Computed properties of BaBiAsB2O7 (R3)

BaBiAsB2O7 was derived from BaSb2B2O7 (R32; itself a constructed crystal) by replacing Sb by As, then replacing 50% of the As by Bi in an ordered pattern.

Our DFT code relaxed the cell in r2SCAN, with our DFT code's soft PAW datasets, plane waves to 500 eV, Gaussian smearing of 0.02 eV. That geometry also served for the hybrid HSE06 (VASP). A copy was also relaxed with PBEsol (our DFT code).

Computing times, on virtual CPUs of a shared AMD EPYC server
Method | k-points | One run
r2SCAN (our DFT code) | 6×6×6 | 96 s on 1 CPU
PBEsol (our DFT code) | 6×6×6 | 58 s on 1 CPU
r2SCAN+D3(BJ)-ATM (our DFT code) | 6×6×6 | 42 s on 1 CPU
MS-PBEl (VASP) | 6×6×6 | not given
HSE06 (VASP) | 3×3×3 | not given
N12-SX (VASP) | 3×3×3 | not given
HSE06+BSE (VASP) | 6×6×6 | not given
One run is the wall time to compute the 12-atom cell from scratch, at fixed geometry with those k-points, plus any analysis of its bands, orbitals and charges, which differs between methods. The time of a method with +BSE in its name includes its semilocal bands and screening, but not the run whose gap it borrows.

Spin-orbit coupling is left out of the properties listed below, though the crystal holds Bi.

The crystal is trigonal (R3). Its primitive cell in fractional coordinates:
a, b, c = 5.015, 5.015, 8.005 Å; α, β, γ = 90°, 108.25°, 60°
B 0.1248 0.4376 0.6872
B 0.8621 0.569 0.2931
O 0.9986 0.5007 0.4979
O 0.3625 0.0935 0.7703
O 0.8639 0.544 0.7703
O 0.3143 0.5922 0.7703
O 0.5739 0.5383 0.2268
O 0.1145 0.3472 0.2268
O 0.7651 0.8877 0.2268
Bi 0.5926 0.2037 0.3889
As 0.4317 0.7842 0.6475
Ba 0.9961 0.0019 0.9942

Property | r2SCAN | HSE06 | PBEsol
Band gap (eV) | 3.78 | 4.54 | 3.11
Formation energy (eV/atom) | −2.222 | n/a | −2.129
Volume per atom (Å³) | 13.54 | n/a | 13.42
Mean static permittivity | 12.5 | n/a | 16.5
Bulk modulus (GPa) | n/a | n/a | 83
Harmonic-mean electron mass (m_e) | 0.726 | n/a | 0.703

In r2SCAN the gap is indirect; the valence edge is mainly O p. Excitons were added by the Bethe-Salpeter equation (HSE06+BSE, in VASP), on r2SCAN bands moved rigidly to the gap of HSE06. In tests, such excitons' binding energies lay 10 to 90% above those of published calculations. The ions are held still. In a polar crystal their screening weakens the real binding, at times severalfold if it is well under 1 eV. The equation's k-mesh and limited bands can put its refractive index 5% off, or 10% near the absorption edge. HSE06's gap is often 1 to 3 eV too narrow in a wide-gap crystal, and about 1 eV in a thin film, which puts the excitons too low by as much, and an index up to 15% too high. In HSE06+BSE, the lowest direct exciton's binding energy is 0.79 eV, the lowest bright exciton's energy is 3.97 eV and the mean refractive index at 589 nm is 2.05. The binding energy counts from the smallest direct gap, and that exciton is dark or weak.

At 0 K, r2SCAN finds no imaginary vibration at the zone centre, though the machine-learned potential MACE-MPA-0+D3(BJ) finds a vibration that is very soft or unstable.